Relaxed structures from a DFT study of the reaction O-AlMe2* + O3 → O-AlMe(CH2-OOOH)* (oxidant's insertion; following O-H* + AlMe3 → O-AlMe2* + CH4; the grafted Al is bonded to one O and one OH of the surface) on α-cristobalite SiO2(101) with 4.9 single silanols per nm²

They can include metastable forms and reference structures, such as a clean host or a free molecule. Learned potentials proposed many of the starting structures, and made any amorphous part.

A slab (AlC2H21O67Si32), relaxed in r2SCAN+rVV10 with the first 40 atoms held:
123
Lattice="12.8567 0 0 -2.0524 12.6918 0 0 0 25" pbc="T T F"
H 7.08 2.814 6
H 3.353 5.987 6
H -0.375 9.16 6
H 8.755 12.333 6
H 1.73 0.184 6.474
H 10.859 3.357 6.474
H 7.132 6.53 6.474
H 3.405 9.703 6.474
O 5.86 1.102 7.332
O 2.133 4.275 7.332
O 11.262 7.448 7.332
O 7.535 10.621 7.332
Si 6.589 2.542 7.355
Si 2.862 5.715 7.355
Si -0.866 8.888 7.355
Si 8.264 12.061 7.355
Si 2.254 0.295 7.843
O 9.267 0.518 7.774
Si 11.383 3.467 7.843
O 5.539 3.691 7.774
Si 7.656 6.64 7.843
O 1.812 6.864 7.774
Si 3.929 9.813 7.843
O 10.941 10.037 7.774
O 0 2.816 7.898
O 9.129 5.989 7.898
O 5.402 9.162 7.898
O 1.675 12.335 7.898
Si 5.232 0.017 8.345
O 2.383 1.84 8.29
Si 1.505 3.19 8.345
O 11.512 5.013 8.29
Si 10.634 6.363 8.345
O 7.785 8.186 8.29
Si 6.907 9.536 8.345
O 4.058 11.358 8.29
O 7.806 2.577 8.414
O 4.078 5.75 8.414
O 0.351 8.923 8.414
O 9.481 12.096 8.414
Si 1.644 8.062 8.847
Si 9.107 1.721 8.851
O 10.408 2.676 8.865
Si 5.377 4.893 8.855
O 6.68 5.848 8.863
O 2.953 9.014 8.865
Si 10.786 11.236 8.859
O -0.777 12.202 8.86
O 5.228 0.659 9.828
O 1.524 3.853 9.81
O 10.651 7.011 9.82
O 6.925 10.164 9.833
O 1.389 7.46 10.32
O 8.926 1.155 10.359
O 5.198 4.324 10.358
O 10.655 10.661 10.364
O 0.078 2.182 11.22
Si 0.842 3.609 11.243
O 9.188 5.368 11.242
Si 4.552 0.423 11.272
Si 9.984 6.781 11.265
O 5.48 8.52 11.286
Si 6.277 9.923 11.287
O 1.742 11.692 11.276
O 3.555 1.638 11.635
O -0.194 4.8 11.574
O 8.976 7.995 11.604
O 5.264 11.149 11.615
Si 1.916 7.66 11.836
Si 9.422 1.385 11.885
Si 5.666 4.541 11.895
Si -1.736 10.887 11.907
O 3.385 7.007 11.964
O 10.885 0.774 12.147
O 7.138 3.931 12.151
O 2.068 9.22 12.194
O -0.275 10.29 12.233
O -1.644 12.463 12.25
O 9.517 2.948 12.262
O 5.779 6.103 12.281
O 5.751 0.457 12.377
Si 12.438 1.146 12.371
O 2.008 3.653 12.36
Si 8.681 4.326 12.382
O 11.145 6.795 12.391
Si 4.884 7.448 12.357
O 7.435 9.962 12.414
Si 1.3 10.625 12.439
Si -0.4 5.914 12.736
Si 5.035 12.321 12.689
O 8.365 0.591 12.838
Si 3.316 2.792 12.753
O 4.616 3.749 12.841
O 0.888 6.888 12.824
Si 8.775 9.114 12.764
O 10.031 10.127 12.831
O -0.181 1.842 13.825
O 8.91 5.012 13.843
O 4.848 8.095 13.833
O 1.733 11.227 13.851
O -0.758 5.18 14.145
H 0.728 1.806 14.158
O 2.893 2.152 14.184
H 9.819 4.987 14.175
O 8.514 8.401 14.199
O 4.679 11.618 14.164
H -0.378 4.308 14.303
H 8.705 7.459 14.274
H 5.632 8.258 14.37
H 5.421 11.15 14.626
H 3.513 1.599 14.672
Al 2.953 11.482 15.062
H 5.256 1.365 15.391
O 6.896 10.832 15.499
H 3.558 9.072 15.633
C 4.908 0.523 16.001
O 6.287 8.857 16.186
C 3.393 9.959 16.247
O 7.033 9.864 16.341
H 3.92 0.753 16.413
H 4.329 10.259 16.735
H 5.587 0.482 16.857
H 2.654 9.743 17.019

A slab (AlC2H21O67Si32), relaxed in r2SCAN+rVV10 with the first 40 atoms held:
123
Lattice="12.8567 0 0 -2.0524 12.6918 0 0 0 25" pbc="T T F"
H 7.08 2.814 6
H 3.353 5.987 6
H -0.375 9.16 6
H 8.755 12.333 6
H 1.73 0.184 6.474
H 10.859 3.357 6.474
H 7.132 6.53 6.474
H 3.405 9.703 6.474
O 5.86 1.102 7.332
O 2.133 4.275 7.332
O 11.262 7.448 7.332
O 7.535 10.621 7.332
Si 6.589 2.542 7.355
Si 2.862 5.715 7.355
Si -0.866 8.888 7.355
Si 8.264 12.061 7.355
Si 2.254 0.295 7.843
O 9.267 0.518 7.774
Si 11.383 3.467 7.843
O 5.539 3.691 7.774
Si 7.656 6.64 7.843
O 1.812 6.864 7.774
Si 3.929 9.813 7.843
O 10.941 10.037 7.774
O 0 2.816 7.898
O 9.129 5.989 7.898
O 5.402 9.162 7.898
O 1.675 12.335 7.898
Si 5.232 0.017 8.345
O 2.383 1.84 8.29
Si 1.505 3.19 8.345
O 11.512 5.013 8.29
Si 10.634 6.363 8.345
O 7.785 8.186 8.29
Si 6.907 9.536 8.345
O 4.058 11.358 8.29
O 7.806 2.577 8.414
O 4.078 5.75 8.414
O 0.351 8.923 8.414
O 9.481 12.096 8.414
Si 1.645 8.064 8.849
Si 9.105 1.718 8.857
O 10.406 2.673 8.865
Si 5.377 4.897 8.855
O 6.683 5.846 8.864
O 2.954 9.014 8.864
Si 10.785 11.238 8.853
O -0.777 12.201 8.86
O 5.234 0.659 9.828
O 1.528 3.838 9.817
O 10.629 6.993 9.831
O 6.977 10.16 9.827
O 1.399 7.473 10.329
O 10.634 10.657 10.349
O 8.91 1.147 10.363
O 5.181 4.372 10.373
O 0.044 2.179 11.212
Si 0.838 3.59 11.248
O 5.489 8.475 11.191
O 1.744 11.669 11.24
Si 4.562 0.396 11.271
O 9.226 5.322 11.294
Si 9.991 6.755 11.292
Si 6.305 9.873 11.256
O 5.263 11.082 11.549
O -0.176 4.797 11.582
O 3.572 1.609 11.653
O 8.966 7.95 11.652
Si 1.913 7.673 11.849
Si 9.389 1.332 11.902
Si 5.641 4.552 11.915
Si -1.75 10.888 11.886
O 3.39 7.03 11.988
O 10.866 0.745 12.143
O 7.112 3.94 12.147
O 2.063 9.229 12.225
O -0.292 10.273 12.182
O -1.643 12.464 12.228
O 9.454 2.887 12.318
Si 4.896 7.481 12.328
O 5.768 0.402 12.37
Si 12.418 1.133 12.361
O 1.995 3.599 12.376
Si 8.661 4.291 12.415
O 5.747 6.105 12.383
O 11.17 6.79 12.395
O 7.419 9.891 12.421
Si 1.271 10.634 12.422
Si -0.383 5.905 12.749
Si 5.023 12.213 12.661
O 8.352 0.484 12.838
Si 3.314 2.757 12.771
O 4.596 3.741 12.844
O 0.903 6.882 12.835
Si 8.793 9.096 12.796
O 10.013 10.149 12.811
O 5.024 8.331 13.718
O -0.206 1.825 13.818
O 1.65 11.281 13.824
O 8.824 4.957 13.891
H 4.959 10.429 14.058
O 4.627 11.35 14.052
H 0.694 1.764 14.169
O 2.923 2.118 14.209
H 9.726 5.05 14.225
O -0.731 5.167 14.157
H -0.386 4.278 14.292
O 8.705 8.468 14.279
H 8.352 7.584 14.412
H 5.302 7.842 14.508
H 3.547 1.541 14.666
Al 2.903 11.393 15.038
H 5.424 1.272 15.241
O 5.108 5.222 15.349
O 6.585 6.79 15.522
H 2.957 8.87 15.506
O 6.275 5.556 15.66
C 5.091 0.463 15.903
C 3.103 9.766 16.117
H 4.177 0.787 16.413
H 4.088 9.703 16.59
H 5.852 0.398 16.688
H 2.359 9.739 16.917

A slab (AlC2H21O67Si32), relaxed in r2SCAN+rVV10 with the first 40 atoms held:
123
Lattice="12.8567 0 0 -2.0524 12.6918 0 0 0 25" pbc="T T F"
H 7.08 2.814 6
H 3.353 5.987 6
H -0.375 9.16 6
H 8.755 12.333 6
H 1.73 0.184 6.474
H 10.859 3.357 6.474
H 7.132 6.53 6.474
H 3.405 9.703 6.474
O 5.86 1.102 7.332
O 2.133 4.275 7.332
O 11.262 7.448 7.332
O 7.535 10.621 7.332
Si 6.589 2.542 7.355
Si 2.862 5.715 7.355
Si -0.866 8.888 7.355
Si 8.264 12.061 7.355
Si 2.254 0.295 7.843
O 9.267 0.518 7.774
Si 11.383 3.467 7.843
O 5.539 3.691 7.774
Si 7.656 6.64 7.843
O 1.812 6.864 7.774
Si 3.929 9.813 7.843
O 10.941 10.037 7.774
O 0 2.816 7.898
O 9.129 5.989 7.898
O 5.402 9.162 7.898
O 1.675 12.335 7.898
Si 5.232 0.017 8.345
O 2.383 1.84 8.29
Si 1.505 3.19 8.345
O 11.512 5.013 8.29
Si 10.634 6.363 8.345
O 7.785 8.186 8.29
Si 6.907 9.536 8.345
O 4.058 11.358 8.29
O 7.806 2.577 8.414
O 4.078 5.75 8.414
O 0.351 8.923 8.414
O 9.481 12.096 8.414
Si 1.644 8.064 8.846
Si 9.105 1.718 8.858
O 10.407 2.672 8.866
Si 5.377 4.896 8.859
O 6.683 5.846 8.864
O 2.954 9.013 8.865
Si 10.783 11.237 8.854
O -0.776 12.199 8.861
O 5.238 0.66 9.828
O 1.524 3.832 9.822
O 10.642 6.998 9.827
O 6.985 10.164 9.825
O 1.384 7.475 10.323
O 10.623 10.654 10.349
O 8.911 1.151 10.366
O 5.184 4.37 10.378
O 0.051 2.176 11.232
O 5.519 8.477 11.206
O 1.735 11.677 11.229
Si 4.561 0.4 11.268
Si 0.844 3.588 11.258
O 9.238 5.316 11.272
Si 9.997 6.752 11.281
Si 6.321 9.879 11.256
O 5.272 11.085 11.541
O -0.167 4.797 11.598
O 8.966 7.945 11.632
O 3.578 1.616 11.655
Si 1.916 7.679 11.835
Si 9.386 1.335 11.907
Si 5.646 4.561 11.922
O 3.393 7.039 11.946
Si -1.758 10.876 11.886
O 7.121 3.958 12.149
O 10.863 0.747 12.151
O 2.067 9.236 12.214
O -0.295 10.264 12.167
O -1.654 12.45 12.234
O 9.452 2.889 12.328
Si 4.892 7.488 12.328
O 5.761 0.391 12.375
Si 12.416 1.125 12.373
O 2.005 3.603 12.383
Si 8.672 4.302 12.409
O 5.737 6.112 12.382
O 11.171 6.791 12.391
O 7.436 9.907 12.419
Si 1.263 10.635 12.402
Si 5.023 12.209 12.656
O 8.345 0.486 12.842
Si 3.325 2.763 12.777
Si -0.376 5.918 12.752
O 0.909 6.897 12.832
Si 8.791 9.077 12.789
O 10.021 10.122 12.82
O 4.609 3.742 12.856
O 5.004 8.357 13.707
O -0.205 1.802 13.836
O 1.637 11.283 13.809
O 8.868 4.996 13.869
H 4.951 10.397 14.015
O 4.622 11.322 14.037
H 0.698 1.748 14.179
O 2.938 2.113 14.213
H 9.774 5.034 14.204
O -0.725 5.203 14.172
O 8.662 8.399 14.248
H 8.464 7.459 14.29
H -0.321 4.349 14.354
H 4.771 7.909 14.541
H 3.547 1.504 14.644
O 3.143 5.946 14.773
Al 2.901 11.346 15.006
H 5.417 1.188 15.343
H 2.822 8.839 15.256
C 5.064 0.359 15.969
O 3.525 6.107 15.97
C 3.074 9.626 15.975
O 4.379 7.04 16.178
H 4.095 9.49 16.344
H 4.122 0.659 16.439
H 5.79 0.278 16.783
H 2.393 9.549 16.824

A slab (AlC2H21O67Si32), relaxed in r2SCAN+rVV10 with the first 40 atoms held:
123
Lattice="12.8567 0 0 -2.0524 12.6918 0 0 0 25" pbc="T T F"
H 7.08 2.814 6
H 3.353 5.987 6
H -0.375 9.16 6
H 8.755 12.333 6
H 1.73 0.184 6.474
H 10.859 3.357 6.474
H 7.132 6.53 6.474
H 3.405 9.703 6.474
O 5.86 1.102 7.332
O 2.133 4.275 7.332
O 11.262 7.448 7.332
O 7.535 10.621 7.332
Si 6.589 2.542 7.355
Si 2.862 5.715 7.355
Si -0.866 8.888 7.355
Si 8.264 12.061 7.355
Si 2.254 0.294 7.843
O 9.266 0.518 7.774
Si 11.383 3.467 7.843
O 5.539 3.691 7.774
Si 7.656 6.64 7.843
O 1.812 6.864 7.774
Si 3.929 9.813 7.843
O 10.942 10.037 7.774
O 0 2.816 7.898
O 9.129 5.989 7.898
O 5.402 9.162 7.898
O 1.675 12.335 7.898
Si 5.232 0.017 8.345
O 2.383 1.84 8.29
Si 1.505 3.19 8.345
O 11.512 5.013 8.29
Si 10.634 6.363 8.345
O 7.785 8.186 8.29
Si 6.907 9.536 8.345
O 4.058 11.358 8.29
O 7.806 2.577 8.414
O 4.078 5.75 8.414
O 0.351 8.923 8.414
O 9.48 12.096 8.414
Si 1.646 8.063 8.849
Si 9.106 1.72 8.853
O 10.407 2.675 8.865
Si 5.376 4.892 8.854
O 6.68 5.847 8.865
O 2.954 9.014 8.865
Si 10.785 11.239 8.853
O -0.776 12.201 8.861
O 5.243 0.674 9.819
O 1.529 3.841 9.816
O 10.644 7.002 9.826
O 6.928 10.155 9.838
O 1.415 7.468 10.33
O 8.926 1.147 10.358
O 5.177 4.326 10.354
O 10.633 10.663 10.354
O 0.055 2.184 11.22
O 1.766 11.665 11.204
Si 4.562 0.403 11.255
Si 0.847 3.596 11.25
O 9.2 5.349 11.262
Si 9.989 6.764 11.277
O 5.501 8.491 11.285
Si 6.295 9.9 11.297
O 3.549 1.6 11.631
O -0.169 4.802 11.584
O 8.978 7.975 11.623
O 5.275 11.115 11.636
Si 9.412 1.367 11.889
Si 5.653 4.515 11.891
Si 1.917 7.671 11.853
Si -1.731 10.894 11.884
O 3.383 7.013 12.034
O 7.128 3.903 12.113
O 10.876 0.753 12.153
O 2.077 9.228 12.221
O -0.269 10.283 12.164
O -1.634 12.468 12.235
O 9.509 2.929 12.272
O 5.758 6.073 12.308
O 5.752 0.431 12.366
Si 12.428 1.138 12.369
O 2.008 3.61 12.375
Si 8.665 4.303 12.385
O 11.156 6.782 12.393
Si 4.902 7.442 12.365
O 7.456 9.928 12.42
Si 1.295 10.641 12.394
Si -0.389 5.909 12.749
Si 5.028 12.293 12.701
O 8.351 0.575 12.837
Si 3.318 2.746 12.758
O 4.612 3.713 12.837
O 0.888 6.9 12.837
Si 8.815 9.108 12.775
O 10.051 10.14 12.824
O -0.192 1.829 13.827
O 5.078 8.186 13.798
O 1.682 11.311 13.784
O 8.821 4.969 13.859
H 0.714 1.781 14.165
O 2.919 2.099 14.192
H 9.721 5.07 14.195
O -0.724 5.172 14.159
O 4.645 11.588 14.168
H -0.402 4.272 14.28
H 8.25 7.615 14.339
O 8.711 8.455 14.252
H 4.511 7.969 14.542
H 3.508 1.468 14.623
H 5.339 11.036 14.602
O 7.865 11.538 14.907
Al 2.889 11.376 15.044
H 2.729 8.85 15.278
H 5.24 1.228 15.557
O 6.416 10.163 15.726
O 7.604 10.638 15.736
C 3.071 9.64 15.958
C 4.872 0.345 16.095
H 4.073 9.388 16.315
H 3.884 0.58 16.506
H 2.412 9.598 16.83
H 5.535 0.242 16.96

A slab (AlC2H21O67Si32), relaxed in r2SCAN+rVV10 with the first 40 atoms held:
123
Lattice="12.8567 0 0 -2.0524 12.6918 0 0 0 25" pbc="T T F"
H 7.08 2.814 6
H 3.353 5.987 6
H -0.375 9.16 6
H 8.755 12.333 6
H 1.73 0.184 6.474
H 10.859 3.357 6.474
H 7.132 6.53 6.474
H 3.405 9.703 6.474
O 5.86 1.102 7.332
O 2.133 4.275 7.332
O 11.262 7.448 7.332
O 7.535 10.621 7.332
Si 6.589 2.542 7.355
Si 2.862 5.715 7.355
Si -0.866 8.888 7.355
Si 8.264 12.061 7.355
Si 2.254 0.295 7.843
O 9.267 0.518 7.774
Si 11.383 3.467 7.843
O 5.539 3.691 7.774
Si 7.656 6.64 7.843
O 1.812 6.864 7.774
Si 3.929 9.813 7.843
O 10.941 10.037 7.774
O 0 2.816 7.898
O 9.129 5.989 7.898
O 5.402 9.162 7.898
O 1.675 12.335 7.898
Si 5.232 0.017 8.345
O 2.383 1.84 8.29
Si 1.505 3.19 8.345
O 11.512 5.013 8.29
Si 10.634 6.363 8.345
O 7.785 8.186 8.29
Si 6.907 9.536 8.345
O 4.058 11.358 8.29
O 7.806 2.577 8.414
O 4.078 5.75 8.414
O 0.351 8.923 8.414
O 9.481 12.096 8.414
Si 1.645 8.063 8.848
Si 9.106 1.72 8.854
O 10.408 2.674 8.865
Si 5.377 4.894 8.856
O 6.682 5.846 8.863
O 2.952 9.017 8.864
Si 10.784 11.236 8.856
O -0.776 12.199 8.862
O 5.225 0.658 9.827
O 1.526 3.839 9.817
O 10.66 7.005 9.822
O 6.935 10.179 9.826
O 1.404 7.466 10.326
O 8.919 1.158 10.362
O 5.192 4.339 10.364
O 10.632 10.656 10.358
O 0.092 2.151 11.227
O 9.235 5.313 11.231
O 5.49 8.472 11.172
Si 4.559 0.406 11.273
Si 0.853 3.581 11.254
Si 10.003 6.741 11.265
Si 6.276 9.882 11.267
O 1.751 11.672 11.271
O -0.184 4.77 11.592
O 8.969 7.93 11.614
O 5.249 11.086 11.63
O 3.559 1.612 11.653
Si 1.93 7.654 11.844
Si 9.411 1.353 11.894
Si 5.665 4.541 11.902
Si -1.751 10.859 11.899
O 3.402 7.012 11.985
O 10.883 0.752 12.135
O 7.141 3.934 12.135
O 2.066 9.212 12.226
O -0.287 10.257 12.191
O 9.496 2.908 12.312
O 5.771 6.095 12.326
Si 4.917 7.469 12.323
O -1.656 12.428 12.269
O 5.766 0.437 12.367
Si 12.435 1.119 12.375
O 2.017 3.623 12.373
Si 8.687 4.304 12.383
O 11.164 6.774 12.39
O 7.436 9.911 12.395
Si 1.278 10.614 12.427
Si -0.383 5.894 12.745
Si 5.029 12.267 12.694
O 8.369 0.526 12.835
Si 3.329 2.77 12.769
O 4.626 3.731 12.844
O 0.906 6.867 12.825
Si 8.771 9.067 12.75
O 10.027 10.078 12.822
O 5.063 8.329 13.665
O -0.196 1.816 13.83
O 8.903 5.028 13.83
O 1.65 11.237 13.85
H 0.705 1.768 14.18
O 2.923 2.14 14.208
H 9.8 4.98 14.189
O -0.74 5.176 14.162
H 8.687 7.389 14.22
O 8.533 8.342 14.196
O 4.606 11.591 14.156
H -0.361 4.307 14.331
H 5.218 8.077 14.601
H 5.088 10.835 14.603
H 3.544 1.596 14.705
Al 2.894 11.494 15.027
H 3.112 9.014 15.146
H 7.292 8.615 15.567
H 5.213 1.303 15.651
C 3.437 9.721 15.927
O 4.775 9.901 15.987
C 4.814 0.401 16.133
O 5.547 8.387 16.249
H 3.811 0.622 16.508
O 6.874 8.63 16.458
H 2.965 9.513 16.893
H 5.44 0.261 17.019

A slab (AlC2H21O67Si32), relaxed in r2SCAN+rVV10 with the first 40 atoms held:
123
Lattice="12.8567 0 0 -2.0524 12.6918 0 0 0 25" pbc="T T F"
H 7.08 2.814 6
H 3.353 5.987 6
H -0.375 9.16 6
H 8.755 12.333 6
H 1.73 0.184 6.474
H 10.859 3.357 6.474
H 7.132 6.53 6.474
H 3.405 9.703 6.474
O 5.86 1.102 7.332
O 2.133 4.275 7.332
O 11.262 7.448 7.332
O 7.535 10.621 7.332
Si 6.589 2.542 7.355
Si 2.862 5.715 7.355
Si -0.866 8.888 7.355
Si 8.264 12.061 7.355
Si 2.254 0.295 7.843
O 9.267 0.518 7.774
Si 11.383 3.467 7.843
O 5.539 3.691 7.774
Si 7.656 6.64 7.843
O 1.812 6.864 7.774
Si 3.929 9.813 7.843
O 10.941 10.037 7.774
O 0 2.816 7.898
O 9.129 5.989 7.898
O 5.402 9.162 7.898
O 1.675 12.335 7.898
Si 5.232 0.017 8.345
O 2.383 1.84 8.29
Si 1.505 3.19 8.345
O 11.512 5.013 8.29
Si 10.634 6.363 8.345
O 7.785 8.186 8.29
Si 6.907 9.536 8.345
O 4.058 11.358 8.29
O 7.806 2.577 8.414
O 4.078 5.75 8.414
O 0.351 8.923 8.414
O 9.481 12.096 8.414
Si 1.641 8.061 8.845
Si 9.108 1.722 8.851
O 10.409 2.676 8.865
Si 5.378 4.894 8.857
O 6.682 5.848 8.863
O 2.951 9.012 8.866
Si 10.787 11.236 8.858
O -0.776 12.202 8.861
O 5.219 0.648 9.831
O 1.531 3.85 9.812
O 10.656 7.013 9.82
O 6.941 10.164 9.836
O 1.354 7.449 10.306
O 8.928 1.157 10.359
O 5.203 4.34 10.367
O 10.66 10.657 10.364
O 0.109 2.155 11.214
Si 0.859 3.59 11.246
O 9.219 5.341 11.234
O 5.478 8.494 11.219
Si 4.564 0.412 11.286
Si 10.004 6.758 11.266
Si 6.278 9.894 11.28
O 1.762 11.678 11.321
O -0.191 4.767 11.586
O 8.983 7.957 11.624
O 5.272 11.121 11.626
O 3.565 1.623 11.655
Si 1.916 7.629 11.809
Si 9.433 1.373 11.883
Si 5.67 4.551 11.907
O 3.387 6.971 11.872
Si -1.725 10.871 11.906
O 10.901 0.767 12.131
O 7.147 3.948 12.155
O 2.074 9.185 12.177
O -0.269 10.266 12.235
O 9.517 2.932 12.282
O 5.769 6.109 12.323
Si 4.864 7.452 12.313
O -1.634 12.443 12.265
O 5.781 0.463 12.367
Si 12.454 1.13 12.368
O 2.022 3.638 12.366
Si 8.695 4.319 12.384
O 11.167 6.78 12.389
O 7.426 9.909 12.426
Si 1.311 10.586 12.457
Si -0.384 5.89 12.74
Si 5.051 12.306 12.687
O 8.391 0.562 12.835
Si 3.331 2.783 12.768
O 4.63 3.742 12.848
O 0.912 6.852 12.819
Si 8.784 9.091 12.762
O 10.03 10.112 12.823
O 4.807 8.218 13.721
O -0.176 1.833 13.821
O 8.935 5.023 13.836
O 1.732 11.133 13.894
H 0.729 1.794 14.165
O 2.914 2.154 14.204
H 9.839 4.971 14.177
O -0.747 5.169 14.154
O 8.566 8.375 14.218
O 4.664 11.634 14.158
H -0.372 4.296 14.317
H 8.783 7.434 14.259
H 5.349 8.025 14.51
H 5.25 10.992 14.631
H 3.536 1.625 14.716
Al 2.968 11.435 15.076
H 7.167 8.508 15.544
H 5.196 1.287 15.559
H 3.428 8.9 15.63
O 6.345 8.116 15.908
C 4.816 0.404 16.089
C 3.667 9.842 16.133
O 5.052 10.107 16.106
H 3.796 0.611 16.427
O 5.88 9.067 16.842
H 5.422 0.349 16.999
H 3.304 9.829 17.165

A slab (AlC2H21O67Si32), relaxed in r2SCAN+rVV10 with the first 40 atoms held:
123
Lattice="12.8567 0 0 -2.0524 12.6918 0 0 0 25" pbc="T T F"
H 7.08 2.814 6
H 3.353 5.987 6
H -0.375 9.16 6
H 8.755 12.333 6
H 1.73 0.184 6.474
H 10.859 3.357 6.474
H 7.132 6.53 6.474
H 3.405 9.703 6.474
O 5.86 1.102 7.332
O 2.133 4.275 7.332
O 11.262 7.448 7.332
O 7.535 10.621 7.332
Si 6.589 2.542 7.355
Si 2.862 5.715 7.355
Si -0.866 8.888 7.355
Si 8.264 12.061 7.355
Si 2.254 0.295 7.843
O 9.267 0.518 7.774
Si 11.383 3.467 7.843
O 5.539 3.691 7.774
Si 7.656 6.64 7.843
O 1.812 6.864 7.774
Si 3.929 9.813 7.843
O 10.941 10.037 7.774
O 0 2.816 7.898
O 9.129 5.989 7.898
O 5.402 9.162 7.898
O 1.675 12.335 7.898
Si 5.232 0.017 8.345
O 2.383 1.84 8.29
Si 1.505 3.19 8.345
O 11.512 5.013 8.29
Si 10.634 6.363 8.345
O 7.785 8.186 8.29
Si 6.907 9.536 8.345
O 4.058 11.358 8.29
O 7.806 2.577 8.414
O 4.078 5.75 8.414
O 0.351 8.923 8.414
O 9.481 12.096 8.414
Si 9.108 1.722 8.846
Si 5.375 4.888 8.847
Si 1.645 8.062 8.845
O 10.408 2.678 8.863
O 6.675 5.849 8.865
O 2.953 9.015 8.865
Si 10.789 11.237 8.859
O -0.775 12.204 8.859
O 5.229 0.677 9.816
O 1.546 3.863 9.806
O 10.628 7.011 9.825
O 6.899 10.148 9.848
O 8.946 1.139 10.347
O 5.178 4.257 10.32
O 1.399 7.455 10.316
O 10.686 10.663 10.368
O 0.125 2.188 11.207
Si 0.881 3.618 11.246
Si 4.585 0.443 11.27
O 9.196 5.427 11.331
Si 10.012 6.824 11.307
Si 6.308 9.956 11.335
O 1.842 11.681 11.311
O 5.478 8.574 11.419
O 3.546 1.616 11.647
O -0.156 4.801 11.587
O 9.039 8.056 11.676
O 5.308 11.193 11.69
Si 5.707 4.473 11.833
Si 1.967 7.627 11.819
Si 9.49 1.415 11.85
O 3.433 6.956 11.911
Si -1.67 10.899 11.9
O 7.174 3.837 12.034
O 10.94 0.766 12.104
O 9.608 2.983 12.178
O 5.838 6.046 12.155
O 2.145 9.187 12.184
O -0.203 10.294 12.209
O -1.565 12.478 12.228
O 5.806 0.56 12.34
Si 12.489 1.145 12.35
O 2.047 3.653 12.365
Si 8.685 4.301 12.378
O 11.217 6.821 12.385
Si 4.933 7.364 12.351
O 7.485 10.007 12.439
Si 1.375 10.589 12.434
Si 5.086 12.434 12.689
O 8.43 0.673 12.838
Si 3.35 2.787 12.758
O 4.667 3.721 12.825
Si -0.352 5.918 12.75
O 0.953 6.877 12.83
Si 8.834 9.178 12.836
O 10.108 10.174 12.852
O -0.161 1.838 13.811
O 8.735 4.832 13.902
O 5.017 7.738 13.919
O 1.814 11.138 13.873
H 0.736 1.8 14.171
O 2.952 2.164 14.206
O -0.677 5.198 14.167
O 4.695 11.859 14.206
H -0.417 4.276 14.271
H 9.568 5.163 14.254
O 8.681 8.53 14.298
H 5.075 8.651 14.273
H 3.577 1.637 14.713
H 5.297 11.201 14.655
H 7.834 8.485 14.76
Al 3.027 11.455 15.053
O 5.117 9.842 15.479
H 5.38 7.134 15.721
H 3.318 8.865 15.762
H 5.103 1.191 15.872
C 3.883 9.771 16.015
O 6.286 8.661 16.192
C 4.713 0.244 16.266
H 3.65 0.371 16.489
O 5.528 7.613 16.568
H 3.841 10.015 17.084
H 5.218 0.113 17.226

A slab (AlC2H21O67Si32), relaxed in r2SCAN+rVV10 with the first 40 atoms held:
123
Lattice="12.8567 0 0 -2.0524 12.6918 0 0 0 25" pbc="T T F"
H 7.08 2.814 6
H 3.353 5.987 6
H -0.375 9.16 6
H 8.755 12.333 6
H 1.73 0.184 6.474
H 10.859 3.357 6.474
H 7.132 6.53 6.474
H 3.405 9.703 6.474
O 5.86 1.102 7.332
O 2.133 4.275 7.332
O 11.262 7.448 7.332
O 7.535 10.621 7.332
Si 6.589 2.542 7.355
Si 2.862 5.715 7.355
Si -0.866 8.888 7.355
Si 8.264 12.061 7.355
Si 2.254 0.294 7.843
O 9.266 0.518 7.774
Si 11.383 3.467 7.843
O 5.539 3.691 7.774
Si 7.656 6.64 7.843
O 1.812 6.864 7.774
Si 3.929 9.813 7.843
O 10.942 10.037 7.774
O 0 2.816 7.898
O 9.129 5.989 7.898
O 5.402 9.162 7.898
O 1.675 12.335 7.898
Si 5.232 0.017 8.345
O 2.383 1.84 8.29
Si 1.505 3.19 8.345
O 11.512 5.013 8.29
Si 10.634 6.363 8.345
O 7.785 8.186 8.29
Si 6.907 9.536 8.345
O 4.058 11.358 8.29
O 7.806 2.577 8.414
O 4.078 5.75 8.414
O 0.351 8.923 8.414
O 9.48 12.096 8.414
Si 1.647 8.064 8.849
Si 9.106 1.719 8.854
O 10.407 2.673 8.866
Si 5.376 4.893 8.854
O 6.681 5.845 8.865
O 2.953 9.016 8.865
Si 10.784 11.238 8.854
O -0.776 12.199 8.861
O 5.243 0.666 9.826
O 1.533 3.847 9.812
O 10.633 6.992 9.832
O 6.951 10.17 9.827
O 1.418 7.476 10.334
O 8.918 1.141 10.357
O 5.17 4.329 10.355
O 10.629 10.664 10.353
O 0.07 2.175 11.206
Si 0.852 3.593 11.245
O 5.517 8.469 11.215
O 1.773 11.659 11.225
Si 4.572 0.397 11.265
O 9.223 5.34 11.308
Si 9.999 6.765 11.299
Si 6.307 9.879 11.272
O -0.168 4.792 11.585
O 5.261 11.078 11.605
O 3.565 1.593 11.654
O 8.991 7.975 11.654
Si 9.415 1.344 11.888
Si 5.66 4.513 11.888
Si 1.937 7.667 11.854
Si -1.736 10.889 11.884
O 3.409 7.021 12.013
O 10.887 0.743 12.129
O 7.129 3.886 12.089
O 2.08 9.224 12.242
O -0.274 10.27 12.156
O -1.623 12.463 12.235
O 9.497 2.9 12.288
O 5.772 6.067 12.314
Si 4.933 7.448 12.335
O 5.769 0.41 12.375
Si 12.436 1.134 12.355
O 2.016 3.61 12.365
Si 8.661 4.282 12.404
O 11.186 6.788 12.397
O 7.446 9.921 12.411
Si 1.285 10.63 12.401
Si 5.042 12.249 12.675
O 8.373 0.513 12.833
Si 3.323 2.754 12.764
O 4.62 3.715 12.841
Si -0.368 5.902 12.752
O 0.919 6.882 12.838
Si 8.807 9.117 12.8
O 10.05 10.144 12.829
O 5.127 8.254 13.724
O -0.196 1.838 13.809
O 1.642 11.298 13.805
O 8.767 4.91 13.893
O 4.626 11.505 14.128
H 0.706 1.789 14.159
O 2.913 2.127 14.204
H -0.43 4.237 14.246
H 9.646 5.105 14.237
O -0.678 5.165 14.167
O 8.708 8.493 14.284
H 5.121 10.717 14.428
H 8.008 7.861 14.464
H 4.916 7.863 14.591
H 3.526 1.548 14.672
Al 2.883 11.518 14.993
H 2.769 8.985 15.385
H 5.332 1.363 15.454
C 4.957 0.494 16.006
C 3.134 9.801 16.03
O 4.501 9.767 16.214
O 4.621 7.373 16.284
H 4.01 0.77 16.479
H 3.709 7.185 16.56
H 5.665 0.36 16.831
O 4.951 8.52 17.029
H 2.58 9.822 16.978
